Relaxed point defects in Bi2MgO6 (P42/mnm)

Each is one defect in a periodic cell, named by the atoms that it adds and removes. Nearby atoms may have rearranged, and its site needn't be the most stable one. Unless it was free, the lattice is the bulk crystal's, which may come from another functional.

Sn in place of one Bi atom (Bi31Mg16O96Sn, charge -1), loosely relaxed in r2SCAN:
144
Lattice="-9.6849 -9.6849 0 9.6849 -9.6849 0 0 -9.6849 9.763" pbc="T T T"
Mg 0.001 -19.369 0.039
O -1.462 -15.983 0.001
O 3.37 -15.999 0.027
Mg -4.843 -14.527 0.007
Mg -0.003 -14.526 0.001
Mg 4.842 -14.527 0.002
O 6.315 -13.055 0.028
O -6.299 -11.146 0.001
Mg -4.842 -9.687 0.001
Mg 4.841 -9.682 0
O 6.299 -8.222 0.001
Mg 0.002 -4.843 0
O 1.462 -3.386 0.001
O -0.92 -18.448 1.647
Bi -2.391 -16.978 1.639
O -3.905 -15.468 1.606
O 0.921 -15.45 1.605
O -5.783 -13.588 1.606
O -0.924 -13.586 1.601
O 3.91 -13.595 1.599
Bi -7.294 -12.075 1.639
Bi -2.42 -12.104 1.626
Bi 2.42 -12.104 1.628
O -8.766 -10.607 1.646
O -3.903 -10.609 1.601
O 0.924 -10.612 1.598
O 5.762 -10.609 1.605
O -5.763 -8.762 1.605
O -0.927 -8.759 1.598
O 3.901 -8.762 1.601
Bi -2.42 -7.264 1.628
Bi 2.42 -7.264 1.625
O -3.912 -5.775 1.599
O 0.922 -5.784 1.601
O -0.924 -3.922 1.605
Bi 2.389 -16.98 1.658
Bi 7.297 -12.073 1.658
Bi -4.842 -14.527 3.247
Bi 4.843 -14.527 3.248
O -1.471 -20.84 3.28
Sn 0.001 -19.369 3.251
O -3.379 -17.856 3.286
O 1.473 -17.9 3.278
O -6.34 -16.024 3.278
O -1.515 -15.989 3.287
O 3.354 -16.014 3.277
Bi -0.005 -14.527 3.253
O -8.171 -13.063 3.286
O -3.345 -13.03 3.278
O 1.488 -13.029 3.278
O 6.331 -13.039 3.277
O -6.306 -11.198 3.286
O -1.491 -11.174 3.279
O 3.344 -11.171 3.278
Bi -4.842 -9.689 3.253
Bi 0 -9.684 3.255
Bi 4.843 -9.68 3.253
O -3.344 -8.198 3.278
O 1.491 -8.194 3.279
O -1.488 -6.34 3.278
Bi 0.005 -4.842 3.253
O 0.949 -20.321 4.838
O -0.951 -18.419 4.837
Mg -2.408 -21.777 4.865
Mg 2.397 -21.767 4.881
O 3.889 -18.406 4.883
Mg -2.398 -16.97 4.881
Mg 2.409 -16.96 4.864
Mg 7.263 -16.948 4.884
O -3.881 -15.489 4.882
O 0.963 -15.48 4.883
O 5.803 -15.488 4.881
O -5.805 -13.564 4.881
O -0.955 -13.556 4.883
O 3.881 -13.565 4.88
O 8.721 -13.574 4.883
Mg -2.419 -12.103 4.887
Mg 2.421 -12.105 4.883
O -3.872 -10.64 4.883
O 0.96 -10.645 4.887
O 5.795 -10.648 4.884
O -0.961 -8.724 4.886
O 3.871 -8.729 4.883
Mg 2.418 -7.266 4.887
O 0.955 -5.813 4.884
Bi -0.001 -19.369 6.443
Bi 0 -24.218 6.51
O 1.494 -22.728 6.484
O -1.501 -20.869 6.48
O 3.357 -20.863 6.484
Bi -4.849 -19.368 6.51
Bi 4.848 -19.37 6.51
O -3.358 -17.875 6.484
O 1.5 -17.87 6.48
O 6.338 -17.877 6.489
O -6.337 -16.02 6.492
O -1.495 -16.01 6.484
O 3.35 -16.017 6.478
O 8.192 -16.022 6.489
Bi -4.844 -14.526 6.502
Bi -0.002 -14.52 6.51
Bi 4.842 -14.526 6.509
O -3.349 -13.033 6.492
O 1.492 -13.031 6.489
O 6.333 -13.036 6.479
O -1.494 -11.177 6.497
O 3.346 -11.176 6.489
Bi -0.001 -9.684 6.522
O 1.493 -8.192 6.497
Bi -2.42 -21.788 8.126
Bi 2.412 -21.782 8.13
O 0.923 -20.292 8.129
O -0.922 -18.444 8.129
Bi -2.413 -16.957 8.129
Bi 2.418 -16.95 8.126
Bi -7.26 -16.944 8.149
Bi 7.261 -16.947 8.143
Bi -2.425 -12.109 8.15
Bi 2.422 -12.107 8.142
O 0.93 -25.137 8.163
O -0.929 -23.285 8.158
O 3.913 -23.279 8.159
O -3.918 -20.299 8.158
O 5.769 -20.299 8.163
O -5.767 -18.437 8.163
O 3.918 -18.438 8.158
O 8.758 -18.439 8.172
O -3.911 -15.457 8.158
O 0.93 -15.451 8.157
O 5.77 -15.453 8.16
O -0.929 -13.599 8.163
O 3.916 -13.597 8.16
O 0.929 -10.612 8.172
Mg 0 -19.369 9.74
O -3.381 -22.75 9.758
O 1.456 -22.747 9.761
O -1.461 -20.829 9.758
O 3.376 -20.825 9.761
O -8.23 -17.915 9.76
O -3.377 -17.913 9.761
O 1.46 -17.909 9.758
O -1.457 -15.992 9.761
O 3.381 -15.988 9.758
O -1.455 -11.138 9.76

Sn in place of one Bi atom (Bi31Mg16O96Sn, atomic moments summing to 0.9 μB), loosely relaxed in r2SCAN:
144
Lattice="-9.6849 -9.6849 0 9.6849 -9.6849 0 0 -9.6849 9.763" pbc="T T T"
Mg 0 -19.37 0.033
O -1.46 -15.986 0.001
O 3.372 -15.998 0.022
Mg -4.843 -14.528 0.005
Mg -0.001 -14.527 0.001
O 6.313 -13.056 0.022
O -6.301 -11.145 0.001
Mg -4.842 -9.686 0.001
Mg 4.842 -9.684 0
O -8.231 -8.23 0.001
O 6.3 -8.224 0.002
Mg -4.842 -4.842 0.002
Mg 0.001 -4.843 0
O 1.46 -3.384 0.002
O -1.454 -1.456 0.001
O -0.92 -18.451 1.646
Bi -2.396 -16.973 1.637
O -3.905 -15.467 1.605
O 0.923 -15.455 1.607
O -5.782 -13.59 1.605
O -0.925 -13.592 1.601
O 3.91 -13.597 1.601
Bi -7.288 -12.082 1.637
Bi -2.419 -12.104 1.626
Bi 2.419 -12.104 1.628
O -8.765 -10.606 1.646
O -3.906 -10.61 1.601
O 0.926 -10.612 1.599
O 5.768 -10.609 1.607
O -5.77 -8.762 1.607
O -0.928 -8.76 1.599
O 3.904 -8.762 1.601
Bi -2.419 -7.266 1.629
Bi 2.42 -7.265 1.626
O -3.912 -5.775 1.601
O 0.923 -5.78 1.601
O -0.925 -3.918 1.607
Bi 2.397 -16.973 1.652
Bi 7.289 -12.081 1.653
Sn 0 -19.37 3.244
Bi -4.842 -14.528 3.249
Bi 4.843 -14.527 3.25
O -1.465 -20.837 3.281
O -3.372 -17.862 3.285
O 1.466 -17.904 3.28
O -6.338 -16.023 3.277
O -1.507 -15.998 3.286
O 3.352 -16.018 3.277
Bi -0.004 -14.524 3.253
O -8.178 -13.056 3.286
O -3.347 -13.032 3.277
O 1.488 -13.031 3.278
O 6.333 -13.037 3.277
O -6.312 -11.193 3.285
O -1.491 -11.176 3.278
O 3.346 -11.174 3.278
Bi -4.839 -9.689 3.254
Bi 0.001 -9.685 3.255
Bi 4.84 -9.681 3.252
O -3.346 -8.196 3.278
O 1.491 -8.193 3.278
O -1.488 -6.34 3.279
Bi 0.004 -4.845 3.253
O 0.949 -20.318 4.834
O -0.95 -18.421 4.834
Mg -2.411 -21.782 4.867
Mg 2.403 -21.773 4.881
O 3.886 -18.408 4.88
Mg -2.404 -16.966 4.88
Mg 2.412 -16.958 4.867
O -3.88 -15.489 4.882
O 0.963 -15.482 4.881
O 5.804 -15.488 4.88
O -5.805 -13.566 4.88
O -0.958 -13.56 4.883
O 3.881 -13.566 4.88
O 8.721 -13.572 4.88
Mg -2.42 -12.104 4.886
Mg 2.42 -12.105 4.882
O -3.874 -10.642 4.883
O 0.961 -10.644 4.886
O 5.798 -10.648 4.88
O -0.961 -8.725 4.885
O 3.874 -8.728 4.883
Mg -2.421 -7.265 4.883
Mg 2.419 -7.266 4.886
O 0.958 -5.81 4.884
Bi -0.001 -24.217 6.51
O 1.49 -22.723 6.482
O -1.496 -20.866 6.476
O 3.352 -20.861 6.482
Bi -4.847 -19.37 6.509
Bi 0.001 -19.37 6.457
Bi 4.846 -19.37 6.51
O -3.353 -17.88 6.482
O 1.495 -17.873 6.475
O 6.336 -17.877 6.488
O -6.336 -16.021 6.491
O -1.491 -16.018 6.482
O 3.35 -16.019 6.479
O 8.193 -16.022 6.488
Bi -4.843 -14.527 6.503
Bi 0 -14.523 6.51
Bi 4.842 -14.528 6.509
O -3.349 -13.034 6.49
O 1.492 -13.032 6.487
O 6.334 -13.035 6.479
O -1.492 -11.178 6.494
O 3.348 -11.177 6.487
Bi -0.001 -9.685 6.519
O 1.492 -8.192 6.494
Bi -2.421 -21.791 8.127
Bi 2.416 -21.786 8.13
O 0.925 -20.293 8.132
O -0.924 -18.445 8.132
Bi -2.416 -16.954 8.13
Bi -7.263 -16.947 8.144
Bi 2.421 -16.949 8.127
Bi 7.262 -16.949 8.141
Bi -2.423 -12.107 8.144
Bi 2.421 -12.107 8.14
O 0.931 -25.136 8.162
O -0.929 -23.284 8.157
O 3.913 -23.282 8.158
O -3.915 -20.299 8.157
O 5.769 -20.298 8.162
O -5.767 -18.438 8.162
O 3.915 -18.44 8.157
O 8.757 -18.441 8.17
O -3.911 -15.457 8.158
O 0.93 -15.453 8.157
O 5.772 -15.454 8.159
O -0.93 -13.601 8.161
O 3.915 -13.597 8.16
O 0.93 -10.612 8.17
Mg 0 -19.37 9.744
O -3.382 -22.751 9.76
O 1.456 -22.748 9.761
O -1.46 -20.83 9.756
O 3.378 -20.828 9.76
O -3.378 -17.913 9.761
O 1.459 -17.908 9.756
O -1.457 -15.992 9.761
O 3.382 -15.989 9.759
